Relaxed structures from a DFT study of these cases:
- Mo(C6H6)2 adsorbed on a full inhibitor layer of acetylacetone (enol) (bound by Hacac + OH* → C5H7O2* + H2O; 3.6 per nm²) on amorphous Al2O3 with 7.2 OH per nm²
- the reaction [C5H7O2]* + Mo(C6H6)2 → [C5H7O2]Mo(C6H6)* + C6H6 at a full inhibitor layer of acetylacetone (enol) (bound by Hacac + OH* → C5H7O2* + H2O; 3.6 per nm²) on amorphous Al2O3 with 7.2 OH per nm²
- the reaction Mo(C6H6)2 → Mo(C6H6)* + C6H6 at a full inhibitor layer of acetylacetone (enol) (bound by Hacac + OH* → C5H7O2* + H2O; 3.6 per nm²) on amorphous Al2O3 with 7.2 OH per nm²
- Mo(C6H6)2 adsorbed on a full inhibitor layer of acetylacetone (enol) (bound by Hacac + OH* → C5H7O2* + H2O; 3.6 per nm²), less one molecule per cell, on amorphous Al2O3 with 7.2 OH per nm²
- the reaction [C5H7O2]* + Mo(C6H6)2 → [C5H7O2]Mo(C6H6)* + C6H6 at a full inhibitor layer of acetylacetone (enol) (bound by Hacac + OH* → C5H7O2* + H2O; 3.6 per nm²), less one molecule per cell, on amorphous Al2O3 with 7.2 OH per nm²
- the reaction Mo(C6H6)2 → Mo(C6H6)* + C6H6 at a full inhibitor layer of acetylacetone (enol) (bound by Hacac + OH* → C5H7O2* + H2O; 3.6 per nm²), less one molecule per cell, on amorphous Al2O3 with 7.2 OH per nm²

They can include metastable forms and reference structures, such as a clean host or a free molecule. Learned potentials proposed many of the starting structures, and made any amorphous part.

A slab (Al36C32H50MoO65), relaxed in r2SCAN+rVV10 with the first 52 atoms held:
184
Lattice="10.3634 0 0 -0.0736 10.699 0 0 0 32.5" pbc="T T F"
H 0.559 4.656 6
H 9.607 0.713 6.199
H 5.632 10.403 6.731
O 0.467 5.129 6.829
O 9.748 10.666 6.761
H 9.216 6.821 7.071
O 5.081 10.394 7.52
H 5.85 3.325 7.611
H 1.074 0.032 7.696
O 8.667 6.339 7.703
O 9.895 2.857 7.856
O 7.309 9.059 7.923
O 7.394 1.112 8.008
O 5.21 2.731 8.013
O 2.407 3.369 8.13
Al 9.449 4.684 8.081
Al 1.776 5.05 8.104
O 2.843 6.349 8.106
Al 8.641 10.293 8.097
O 1.708 0.529 8.281
Al 1.059 2.227 8.485
Al 5.694 1.061 8.626
O 7.882 4.029 8.639
O 9.609 8.793 8.656
Al 8.473 2.212 8.85
Al 5.698 9.097 8.78
Al 8.071 7.672 8.858
O 3.776 9.044 9.201
Al 3.864 3.176 9.336
O 0.419 4.942 9.326
O 9.387 0.712 9.424
Al 3.141 7.388 9.432
O 4.031 1.361 9.509
O 6.329 7.542 9.528
Al 2.936 10.63 9.5
O 5.972 10.427 9.972
Al 6.879 4.149 10.114
O 0.801 2.328 10.245
O 5.134 4.168 10.174
Al 10.305 8.272 10.16
O 1.593 7.613 10.329
O 9.011 7.104 10.36
O 7.605 2.534 10.503
O 2.728 4.054 10.619
Al 0.226 0.58 10.739
O 4.096 6.629 10.674
Al 0.954 4.024 10.781
O 1.936 10.629 10.955
O 7.274 5.504 11.122
Al 5.875 6.843 11.183
O 9.971 9.604 11.252
Al 4.009 4.947 11.604
Al 5.911 10.123 11.649
Al 8.883 5.948 11.722
O 10.023 4.575 11.92
Al 8.036 1.826 12.086
Al 2 7.265 12.057
O 9.726 1.276 12.219
O 6.419 8.443 12.207
O 2.476 5.646 12.534
O 4.414 10.495 12.528
O 6.881 0.591 12.579
O 5.233 5.973 12.607
O 0.271 7.411 12.624
O 4.562 3.527 12.722
Al 2.56 10.413 12.69
Al 10.101 9.118 12.893
O 2.732 8.55 13.028
O 7.738 3.166 13.189
O 2.367 1.378 13.386
O 8.619 5.927 13.594
O 0.835 10.244 13.582
Al 6.062 3.294 13.736
Al 0.328 1.227 13.762
Al 3.551 2.563 13.821
Al 9.556 4.3 13.794
Al 7.115 8.445 13.891
O 0.386 2.985 14.016
O 8.875 8.546 14.01
Al 5.399 0.193 14.062
Al 2.29 5.319 14.258
Al 5.168 6.099 14.306
Al 10.015 6.996 14.385
O 5.123 1.879 14.48
H 1.217 3.265 14.49
O 0.582 5.492 14.54
O 2.751 3.759 14.79
O 3.515 6.555 14.81
O 6.517 7.107 14.846
O 6.719 9.951 14.769
O 6.036 4.651 14.856
Al 2.915 8.298 14.861
O 9.343 1.113 15.043
O 3.956 9.887 14.968
O 1.049 8.084 15.125
Al 7.547 5.566 15.366
O 8.689 4.127 15.454
H 0.623 8.872 15.517
Al 8.052 10.622 15.787
H 4.006 10.089 15.936
O 9.041 6.692 16.059
Al 8.988 2.557 16.199
O 7.44 1.53 16.338
O 9.619 9.756 16.431
O 0.424 2.595 16.73
O 3.168 8.338 16.692
H 0.947 5.641 16.828
H 1.626 0.099 16.854
H 2.83 3.506 16.914
H 6.751 1.641 16.996
O 6.797 5.645 17.124
H 1.104 7.344 17.139
C 9.502 6.506 17.27
H 2.946 5.878 17.383
O 7.259 9.826 17.42
C 0.594 6.449 17.478
O 4.21 0.054 17.603
H 2.92 1.933 17.647
H 4.661 6.076 17.592
C 10.033 10.156 17.589
C 1.019 2.892 17.822
C 2.506 2.938 17.791
C 3.574 7.881 17.811
C 1.125 10.354 17.753
H 1.623 9.399 17.911
O 8.548 2.951 18.05
C 3.689 6.398 17.976
C 7.334 5.913 18.234
C 8.676 6.286 18.354
H 0.837 6.222 18.509
C 7.836 9.924 18.541
H 1.409 0.288 18.614
H 2.917 3.357 18.71
C 4.047 10.153 18.691
C 9.176 10.324 18.662
C 3.877 8.746 18.856
C 0.325 3.131 19.012
H 3.61 6.103 19.023
C 9.295 3.091 19.067
H 9.127 6.275 19.337
H 5.853 4.912 19.409
C 6.506 5.782 19.476
H 5.869 6.667 19.563
H 6.199 9.002 19.554
H 9.586 10.551 19.638
H 4.917 1.095 19.828
H 0.161 8.133 19.826
C 7.098 9.563 19.792
H 0.886 3.304 19.922
H 3.98 8.329 19.851
C 4.181 0.298 19.951
H 3.206 0.78 20.082
H 7.546 3.313 20.284
H 6.809 10.474 20.324
C 8.617 3.172 20.408
H 7.134 5.723 20.363
H 7.755 8.992 20.452
H 0.798 5.816 20.578
C 0.808 7.99 20.685
H 4.318 10.415 20.849
H 8.788 2.237 20.949
H 9.035 3.979 21.015
C 1.169 6.687 21.108
H 1.011 10.116 21.072
C 1.286 9.118 21.393
H 7.629 7.421 22.035
C 2.011 6.513 22.233
C 2.126 8.946 22.52
H 2.282 5.515 22.56
H 8.211 9.711 22.849
C 8.3 7.541 22.878
C 2.492 7.643 22.939
Mo 0.214 7.756 22.883
H 8.613 5.408 23.147
H 2.481 9.811 23.068
C 8.624 8.839 23.344
C 8.853 6.401 23.511
H 3.125 7.511 23.808
C 9.494 8.997 24.451
C 9.724 6.559 24.618
H 9.751 9.99 24.802
H 10.159 5.688 25.094
C 10.042 7.857 25.089
H 0.352 7.978 25.929

A slab (Al36C32H50MoO65), relaxed in r2SCAN+rVV10 with the first 52 atoms held:
184
Lattice="10.3634 0 0 -0.0736 10.699 0 0 0 32.5" pbc="T T F"
H 0.559 4.656 6
H 9.607 0.713 6.199
H 5.632 10.403 6.731
O 0.467 5.129 6.829
O 9.748 10.666 6.761
H 9.216 6.821 7.071
O 5.081 10.394 7.52
H 5.85 3.325 7.611
H 1.074 0.032 7.696
O 8.667 6.339 7.703
O 9.895 2.857 7.856
O 7.309 9.059 7.923
O 7.394 1.112 8.008
O 5.21 2.731 8.013
O 2.407 3.369 8.13
Al 9.449 4.684 8.081
Al 1.776 5.05 8.104
O 2.843 6.349 8.106
Al 8.641 10.293 8.097
O 1.708 0.529 8.281
Al 1.059 2.227 8.485
Al 5.694 1.061 8.626
O 7.882 4.029 8.639
O 9.609 8.793 8.656
Al 8.473 2.212 8.85
Al 5.698 9.097 8.78
Al 8.071 7.672 8.858
O 3.776 9.044 9.201
Al 3.864 3.176 9.336
O 0.419 4.942 9.326
O 9.387 0.712 9.424
Al 3.141 7.388 9.432
O 4.031 1.361 9.509
O 6.329 7.542 9.528
Al 2.936 10.63 9.5
O 5.972 10.427 9.972
Al 6.879 4.149 10.114
O 0.801 2.328 10.245
O 5.134 4.168 10.174
Al 10.305 8.272 10.16
O 1.593 7.613 10.329
O 9.011 7.104 10.36
O 7.605 2.534 10.503
O 2.728 4.054 10.619
Al 0.226 0.58 10.739
O 4.096 6.629 10.674
Al 0.954 4.024 10.781
O 1.936 10.629 10.955
O 7.274 5.504 11.122
Al 5.875 6.843 11.183
O 9.971 9.604 11.252
Al 4.009 4.947 11.604
Al 5.903 10.122 11.65
Al 8.881 5.946 11.722
O 10.028 4.577 11.923
Al 8.031 1.827 12.088
Al 2.003 7.267 12.061
O 9.722 1.273 12.225
O 6.416 8.444 12.202
O 2.475 5.644 12.531
O 4.404 10.487 12.538
O 6.868 0.597 12.578
O 5.234 5.97 12.603
O 0.281 7.419 12.631
O 4.555 3.528 12.727
Al 2.549 10.409 12.691
Al 10.097 9.12 12.892
O 2.734 8.549 13.044
O 7.725 3.161 13.19
O 2.355 1.379 13.381
O 8.623 5.934 13.586
O 0.835 10.239 13.585
Al 6.056 3.286 13.746
Al 0.326 1.222 13.769
Al 3.536 2.566 13.819
Al 9.579 4.321 13.797
Al 7.117 8.449 13.884
O 0.378 2.981 14.035
O 8.873 8.545 14.004
Al 5.387 0.198 14.06
Al 2.293 5.315 14.255
Al 5.172 6.096 14.301
Al 10.014 7.006 14.39
O 5.097 1.877 14.484
H 1.214 3.259 14.507
O 0.588 5.504 14.536
O 2.741 3.756 14.799
O 3.517 6.551 14.797
O 6.518 7.11 14.832
O 6.699 9.951 14.758
O 6.037 4.651 14.859
Al 2.916 8.288 14.877
O 3.941 9.895 14.999
O 9.36 1.088 15.068
O 1.048 8.092 15.151
O 8.708 4.15 15.442
Al 7.552 5.573 15.358
H 0.626 8.88 15.537
Al 7.981 10.679 15.792
H 3.994 10.049 15.964
O 9.049 6.688 16.055
O 7.382 1.649 16.178
Al 8.997 2.573 16.171
O 9.441 9.713 16.513
O 0.43 2.577 16.732
O 3.208 8.307 16.709
H 6.693 1.802 16.828
H 2.863 3.295 16.952
H 0.89 5.457 16.982
H 1.134 7.18 17.031
H 1.393 10.697 17.049
H 2.939 5.733 17.124
O 6.776 5.701 17.099
C 9.497 6.476 17.269
H 4.639 5.945 17.422
O 7.059 10.106 17.411
C 0.583 6.373 17.499
C 9.842 10.073 17.686
C 1 2.828 17.847
C 3.645 6.209 17.794
C 3.496 7.699 17.797
H 2.856 1.785 17.851
C 2.488 2.819 17.861
H 1.399 9.176 17.912
C 0.939 10.165 17.888
O 8.529 2.914 17.997
O 3.856 10.603 18.095
C 7.297 5.993 18.211
C 8.658 6.279 18.343
H 0.813 6.285 18.559
C 7.59 10.229 18.557
C 8.973 10.356 18.732
H 2.882 3.304 18.755
H 3.533 5.801 18.799
H 1.178 10.685 18.814
C 0.278 3.064 19.025
C 9.25 3.053 19.039
C 3.646 8.411 18.979
C 3.682 9.841 19.055
H 9.102 6.262 19.328
H 5.752 6.869 19.349
C 6.425 6.009 19.426
H 5.802 5.115 19.468
H 6.062 0.371 19.66
H 6.082 9.327 19.733
C 6.688 10.236 19.746
H 9.38 10.569 19.712
H 0.817 3.238 19.946
H 3.695 7.852 19.906
H 0.647 8.414 20.072
C 8.509 3.181 20.335
H 7.846 4.045 20.295
H 7.014 6.11 20.337
H 3.681 0.809 20.419
C 3.472 10.426 20.442
H 7.872 2.302 20.456
H 8.569 8.297 20.573
H 7.244 10.298 20.681
H 2.46 10.191 20.789
C 0.307 8.024 21.025
H 9.175 3.274 21.192
H 4.159 9.985 21.169
C 9.283 7.956 21.312
H 0.69 1.068 21.511
H 2.309 7.653 21.774
C 1.249 7.586 21.988
H 8.636 0.85 22.103
C 0.402 0.641 22.466
C 8.839 7.442 22.557
C 9.394 0.514 22.799
H 7.779 7.403 22.78
Mo 10.276 9.153 22.971
H 2.442 0.282 23.121
C 0.807 7.079 23.235
C 1.393 0.201 23.379
C 9.784 7.005 23.519
H 1.529 6.761 23.978
C 8.938 10.645 24.04
H 7.888 10.534 24.284
H 9.446 6.632 24.48
C 0.938 10.337 24.623
C 9.929 10.208 24.953
H 1.696 9.988 25.314
H 9.638 9.76 25.896

A slab (Al36C20H38O65), relaxed in r2SCAN+rVV10 with the first 52 atoms held:
159
Lattice="10.3634 0 0 -0.0736 10.699 0 0 0 30" pbc="T T F"
H 0.559 4.656 6
H 9.607 0.713 6.199
H 5.632 10.403 6.731
O 0.467 5.129 6.829
O 9.748 10.666 6.761
H 9.216 6.821 7.071
O 5.081 10.394 7.52
H 5.85 3.325 7.611
H 1.074 0.032 7.696
O 8.667 6.339 7.703
O 9.895 2.857 7.856
O 7.309 9.059 7.923
O 7.394 1.112 8.008
O 5.21 2.731 8.013
O 2.407 3.369 8.13
Al 9.449 4.684 8.081
Al 1.776 5.05 8.104
O 2.843 6.349 8.106
Al 8.641 10.293 8.097
O 1.708 0.529 8.281
Al 1.059 2.227 8.485
Al 5.694 1.061 8.626
O 7.882 4.029 8.639
O 9.609 8.793 8.656
Al 8.473 2.212 8.85
Al 5.698 9.097 8.78
Al 8.071 7.672 8.858
O 3.776 9.044 9.201
Al 3.864 3.176 9.336
O 0.419 4.942 9.326
O 9.387 0.712 9.424
Al 3.141 7.388 9.432
O 4.031 1.361 9.509
O 6.329 7.542 9.528
Al 2.936 10.63 9.5
O 5.972 10.427 9.972
Al 6.879 4.149 10.114
O 0.801 2.328 10.245
O 5.134 4.168 10.174
Al 10.305 8.272 10.16
O 1.593 7.613 10.329
O 9.011 7.104 10.36
O 7.605 2.534 10.503
O 2.728 4.054 10.619
Al 0.226 0.58 10.739
O 4.096 6.629 10.674
Al 0.954 4.024 10.781
O 1.936 10.629 10.955
O 7.274 5.504 11.122
Al 5.875 6.843 11.183
O 9.971 9.604 11.252
Al 4.009 4.947 11.604
Al 5.906 10.123 11.65
Al 8.881 5.947 11.722
O 10.027 4.577 11.922
Al 8.033 1.827 12.088
Al 2.003 7.266 12.059
O 9.724 1.274 12.223
O 6.417 8.443 12.204
O 2.476 5.644 12.533
O 4.407 10.489 12.536
O 6.872 0.595 12.579
O 5.235 5.971 12.605
O 0.28 7.416 12.63
O 4.557 3.528 12.726
Al 2.552 10.41 12.69
Al 10.098 9.119 12.892
O 2.736 8.549 13.039
O 7.728 3.163 13.19
O 2.356 1.379 13.38
O 8.624 5.934 13.588
O 0.836 10.239 13.584
Al 6.057 3.287 13.745
Al 0.329 1.223 13.766
Al 3.538 2.566 13.818
Al 9.574 4.319 13.796
Al 7.117 8.446 13.886
O 0.379 2.983 14.029
O 8.874 8.545 14.003
Al 5.389 0.196 14.061
Al 2.292 5.316 14.257
Al 5.172 6.096 14.303
Al 10.016 7.003 14.388
O 5.101 1.877 14.483
H 1.213 3.261 14.503
O 0.588 5.502 14.542
O 2.743 3.756 14.797
O 3.518 6.552 14.8
O 6.519 7.108 14.839
O 6.701 9.948 14.76
O 6.037 4.65 14.861
Al 2.918 8.291 14.871
O 3.944 9.897 14.993
O 9.357 1.091 15.058
O 1.051 8.092 15.14
O 8.705 4.148 15.443
Al 7.551 5.57 15.366
H 0.628 8.883 15.521
Al 7.994 10.67 15.787
H 3.997 10.058 15.959
O 9.049 6.693 16.059
O 7.384 1.634 16.187
Al 8.992 2.569 16.167
O 9.485 9.716 16.485
O 0.423 2.574 16.724
O 3.205 8.317 16.7
H 6.697 1.777 16.841
H 2.849 3.353 16.939
H 1.486 10.545 16.943
H 0.893 5.531 17.025
H 1.123 7.257 17.043
O 6.79 5.678 17.114
H 2.932 5.775 17.179
C 9.489 6.533 17.281
H 4.637 5.972 17.449
O 7.111 10.077 17.415
C 0.575 6.455 17.522
C 9.9 10.086 17.649
H 2.863 1.817 17.779
C 0.998 2.844 17.832
C 2.485 2.845 17.836
C 3.652 6.254 17.831
C 3.518 7.745 17.798
C 0.998 10.182 17.847
O 8.525 2.914 17.997
O 3.936 10.644 17.962
H 1.425 9.206 18.081
C 7.299 6.005 18.222
C 8.644 6.353 18.356
H 0.801 6.389 18.584
C 7.659 10.208 18.552
H 1.301 0.155 18.672
H 2.885 3.302 18.741
C 9.04 10.361 18.704
H 3.551 5.867 18.845
C 0.28 3.092 19.009
C 9.252 3.059 19.033
C 3.706 8.498 18.951
C 3.769 9.928 18.96
H 9.078 6.387 19.345
C 6.428 5.987 19.439
H 5.764 6.856 19.392
H 5.799 5.098 19.451
H 6.187 0.376 19.707
H 6.137 9.325 19.725
H 9.459 10.597 19.672
C 6.777 10.209 19.755
H 0.823 3.264 19.928
H 3.758 7.978 19.901
H 7.641 3.771 20.239
H 3.951 0.943 20.262
C 8.521 3.14 20.34
C 3.588 10.593 20.316
H 7.017 6.054 20.352
H 8.168 2.137 20.594
H 2.533 10.536 20.602
H 7.347 10.229 20.682
H 9.155 3.502 21.149
H 4.157 10.088 21.099

A slab (Al36C20H38O65), relaxed in r2SCAN+rVV10 with the first 52 atoms held:
159
Lattice="10.3634 0 0 -0.0736 10.699 0 0 0 30" pbc="T T F"
H 0.559 4.656 6
H 9.607 0.713 6.199
H 5.632 10.403 6.731
O 0.467 5.129 6.829
O 9.748 10.666 6.761
H 9.216 6.821 7.071
O 5.081 10.394 7.52
H 5.85 3.325 7.611
H 1.074 0.032 7.696
O 8.667 6.339 7.703
O 9.895 2.857 7.856
O 7.309 9.059 7.923
O 7.394 1.112 8.008
O 5.21 2.731 8.013
O 2.407 3.369 8.13
Al 9.449 4.684 8.081
Al 1.776 5.05 8.104
O 2.843 6.349 8.106
Al 8.641 10.293 8.097
O 1.708 0.529 8.281
Al 1.059 2.227 8.485
Al 5.694 1.061 8.626
O 7.882 4.029 8.639
O 9.609 8.793 8.656
Al 8.473 2.212 8.85
Al 5.698 9.097 8.78
Al 8.071 7.672 8.858
O 3.776 9.044 9.201
Al 3.864 3.176 9.336
O 0.419 4.942 9.326
O 9.387 0.712 9.424
Al 3.141 7.388 9.432
O 4.031 1.361 9.509
O 6.329 7.542 9.528
Al 2.936 10.63 9.5
O 5.972 10.427 9.972
Al 6.879 4.149 10.114
O 0.801 2.328 10.245
O 5.134 4.168 10.174
Al 10.305 8.272 10.16
O 1.593 7.613 10.329
O 9.011 7.104 10.36
O 7.605 2.534 10.503
O 2.728 4.054 10.619
Al 0.226 0.58 10.739
O 4.096 6.629 10.674
Al 0.954 4.024 10.781
O 1.936 10.629 10.955
O 7.274 5.504 11.122
Al 5.875 6.843 11.183
O 9.971 9.604 11.252
Al 4.009 4.947 11.604
Al 5.906 10.12 11.649
Al 8.879 5.952 11.721
O 10.023 4.577 11.913
Al 8.03 1.831 12.084
Al 1.995 7.27 12.064
O 9.713 1.254 12.236
O 6.427 8.447 12.21
O 2.484 5.65 12.526
O 4.389 10.467 12.52
O 6.842 0.623 12.571
O 5.23 5.982 12.613
O 0.267 7.415 12.626
O 4.569 3.526 12.725
Al 2.536 10.393 12.69
Al 10.078 9.112 12.892
O 2.719 8.538 13.065
O 7.742 3.175 13.181
O 2.341 1.368 13.378
O 8.61 5.932 13.586
O 0.833 10.214 13.584
Al 0.325 1.189 13.78
Al 3.518 2.573 13.795
Al 6.068 3.259 13.765
Al 9.567 4.315 13.771
Al 7.115 8.448 13.903
Al 5.348 0.194 14.037
O 0.345 2.955 14.027
O 8.872 8.532 14.021
Al 2.292 5.324 14.245
Al 5.174 6.096 14.313
Al 10.003 6.998 14.392
O 5.052 1.864 14.479
H 1.179 3.247 14.494
O 0.586 5.501 14.488
O 6.659 9.961 14.73
O 2.729 3.762 14.774
O 3.511 6.566 14.822
O 6.044 4.643 14.859
O 6.525 7.104 14.86
Al 2.887 8.289 14.914
O 3.915 9.882 14.989
O 9.399 0.996 15.127
O 1.021 8.081 15.177
O 8.759 4.161 15.442
Al 7.571 5.555 15.352
H 0.64 8.888 15.552
Al 7.885 0.124 15.803
O 7.347 1.885 15.863
H 3.956 10.058 15.942
Al 9.087 2.556 16.098
O 9.105 6.637 16.087
H 6.631 2.093 16.469
O 0.538 2.651 16.605
H 0.95 5.098 16.834
O 3.083 8.411 16.79
O 8.899 9.722 16.801
H 1.266 6.822 16.87
H 2.962 3.424 17.042
H 3.236 5.759 17.043
O 6.856 5.612 17.108
O 6.573 0.003 17.247
H 2.974 1.681 17.22
C 9.618 6.212 17.22
C 0.713 6.03 17.358
H 4.848 6.322 17.369
C 1.142 2.58 17.722
C 2.63 2.608 17.685
C 3.825 6.333 17.75
O 8.667 2.5 17.939
C 3.341 7.748 17.864
H 0.448 8.533 17.912
C 8.908 9.502 18.068
C 7.451 5.693 18.219
C 8.83 5.89 18.308
H 0.999 5.94 18.404
C 6.694 10.436 18.471
C 10.204 9.061 18.642
H 3.06 2.663 18.683
H 3.811 5.836 18.719
O 2.589 10.518 18.679
C 0.446 2.503 18.938
C 7.842 9.774 18.919
H 0.398 9.969 18.891
H 4.787 0.339 18.974
C 9.424 2.484 18.978
C 3.207 8.277 19.141
H 9.325 5.714 19.252
C 5.764 0.262 19.443
H 5.942 4.713 19.372
C 6.629 5.556 19.462
H 10.082 8.465 19.545
C 2.809 9.602 19.482
H 6.023 6.46 19.57
H 6.08 1.273 19.722
H 1.006 2.445 19.86
H 3.414 7.6 19.961
H 7.957 9.565 19.974
C 8.716 2.416 20.296
H 7.869 3.103 20.295
H 7.253 5.45 20.347
H 8.316 1.407 20.425
H 5.635 10.36 20.352
C 2.621 9.898 20.963
H 9.379 2.639 21.13
H 3.069 0.201 21.177
H 1.548 9.9 21.182
H 3.101 9.171 21.618

A slab (Al36C32H50MoO65), relaxed in r2SCAN+rVV10 with the first 52 atoms held:
184
Lattice="10.3634 0 0 -0.0736 10.699 0 0 0 32.5" pbc="T T F"
H 0.559 4.656 6
H 9.607 0.713 6.199
H 5.632 10.403 6.731
O 0.467 5.129 6.829
O 9.748 10.666 6.761
H 9.216 6.821 7.071
O 5.081 10.394 7.52
H 5.85 3.325 7.611
H 1.074 0.032 7.696
O 8.667 6.339 7.703
O 9.895 2.857 7.856
O 7.309 9.059 7.923
O 7.394 1.112 8.008
O 5.21 2.731 8.013
O 2.407 3.369 8.13
Al 9.449 4.684 8.081
Al 1.776 5.05 8.104
O 2.843 6.349 8.106
Al 8.641 10.293 8.097
O 1.708 0.529 8.281
Al 1.059 2.227 8.485
Al 5.694 1.061 8.626
O 7.882 4.029 8.639
O 9.609 8.793 8.656
Al 8.473 2.212 8.85
Al 5.698 9.097 8.78
Al 8.071 7.672 8.858
O 3.776 9.044 9.201
Al 3.864 3.176 9.336
O 0.419 4.942 9.326
O 9.387 0.712 9.424
Al 3.141 7.388 9.432
O 4.031 1.361 9.509
O 6.329 7.542 9.528
Al 2.936 10.63 9.5
O 5.972 10.427 9.972
Al 6.879 4.149 10.114
O 0.801 2.328 10.245
O 5.134 4.168 10.174
Al 10.305 8.272 10.16
O 1.593 7.613 10.329
O 9.011 7.104 10.36
O 7.605 2.534 10.503
O 2.728 4.054 10.619
Al 0.226 0.58 10.739
O 4.096 6.629 10.674
Al 0.954 4.024 10.781
O 1.936 10.629 10.955
O 7.274 5.504 11.122
Al 5.875 6.843 11.183
O 9.971 9.604 11.252
Al 4.009 4.947 11.604
Al 5.89 10.11 11.645
Al 8.889 5.957 11.733
O 10.028 4.552 11.942
Al 8.045 1.82 12.08
Al 1.981 7.268 12.076
O 9.753 1.315 12.201
O 6.413 8.446 12.232
O 6.838 0.621 12.545
O 2.459 5.641 12.535
O 5.228 5.962 12.6
O 0.249 7.39 12.628
O 4.389 10.478 12.554
O 4.532 3.505 12.703
Al 2.526 10.385 12.687
Al 10.081 9.094 12.9
O 7.721 3.194 13.131
O 2.693 8.543 13.085
O 2.339 1.367 13.378
O 8.597 5.928 13.584
O 0.816 10.226 13.58
Al 6.048 3.302 13.674
Al 0.311 1.199 13.772
Al 3.536 2.545 13.809
Al 9.474 4.293 13.773
Al 7.112 8.455 13.94
Al 5.444 0.19 14.027
O 8.872 8.518 14.033
O 0.29 2.964 14.262
Al 2.248 5.316 14.259
Al 5.155 6.117 14.295
Al 9.958 6.984 14.434
O 5.137 1.87 14.474
H 1.244 3.277 14.512
O 0.548 5.498 14.579
O 2.657 3.718 14.741
O 6.776 10.025 14.733
O 5.989 4.635 14.807
O 3.492 6.539 14.796
O 9.192 1.105 14.852
O 6.485 7.111 14.882
Al 2.874 8.241 14.962
O 4.114 9.663 15.029
O 0.995 8.077 15.179
O 8.637 4.056 15.403
Al 7.49 5.478 15.43
H 0.609 8.872 15.588
Al 8.125 0.066 15.841
H 3.047 0.77 15.896
Al 9.55 2.6 16.015
H 4.381 9.7 15.961
O 8.881 6.63 16.122
O 0.82 1.682 16.342
O 9.317 9.911 16.743
H 7.339 2.377 16.809
H 2.502 5.502 16.827
C 3.038 1.141 16.916
O 8.086 1.774 16.924
O 3.049 8.227 16.892
H 3.932 1.736 17.112
C 1.799 1.921 17.137
O 6.611 5.397 17.105
H 4.224 5.707 17.055
O 6.769 10.304 17.206
H 0.82 6.356 17.41
C 9.151 6.698 17.403
H 0.424 8.056 17.372
C 3.253 5.883 17.519
H 3.047 0.279 17.597
O 9.925 3.578 17.62
C 0.136 7.107 17.803
C 3.061 7.347 17.845
H 5.595 7.915 17.914
C 9.244 9.992 18.106
C 1.702 2.801 18.206
C 7.001 5.82 18.241
H 1.006 9.837 18.217
C 6.89 9.502 18.28
C 0.547 3.543 18.433
H 3.196 5.278 18.422
C 8.26 6.38 18.412
H 4.812 9.367 18.532
H 5.526 2.994 18.615
C 5.693 8.737 18.629
C 8.2 9.356 18.801
C 0.18 10.266 18.786
H 0.464 0.633 18.888
Mo 7.567 0.819 18.876
H 2.523 2.868 18.907
H 0.23 7.158 18.882
H 5.186 6.298 19.241
C 2.921 7.614 19.202
C 6.118 2.422 19.321
H 7.844 3.716 19.251
C 6.079 5.7 19.411
H 8.583 6.598 19.418
H 4.66 0.79 19.519
H 5.746 4.676 19.549
O 2.99 9.976 19.499
H 1.108 5.234 19.607
H 5.746 8.328 19.635
C 0.461 4.357 19.688
C 5.632 1.166 19.809
C 7.389 2.876 19.768
H 2.881 6.727 19.824
H 8.323 8.913 19.784
H 0.189 9.844 19.795
H 9.805 4.693 19.863
C 2.832 8.833 19.945
H 6.561 6.04 20.327
H 0.821 3.779 20.539
C 8.25 2.083 20.576
C 6.398 0.474 20.798
H 2.91 1.096 20.932
H 9.232 2.432 20.863
C 7.728 0.853 21.092
H 5.977 10.195 21.119
H 4.27 3.116 21.426
C 2.548 8.656 21.428
C 2.538 1.86 21.607
H 1.539 8.256 21.572
H 8.344 0.234 21.733
C 3.29 3 21.877
H 3.236 7.936 21.877
H 2.629 9.611 21.944
H 0.701 0.816 21.976
C 1.287 1.702 22.196
C 2.787 3.98 22.727
H 3.374 4.867 22.939
C 0.786 2.679 23.051
C 1.536 3.82 23.314
H 10.172 2.554 23.505
H 1.147 4.583 23.979
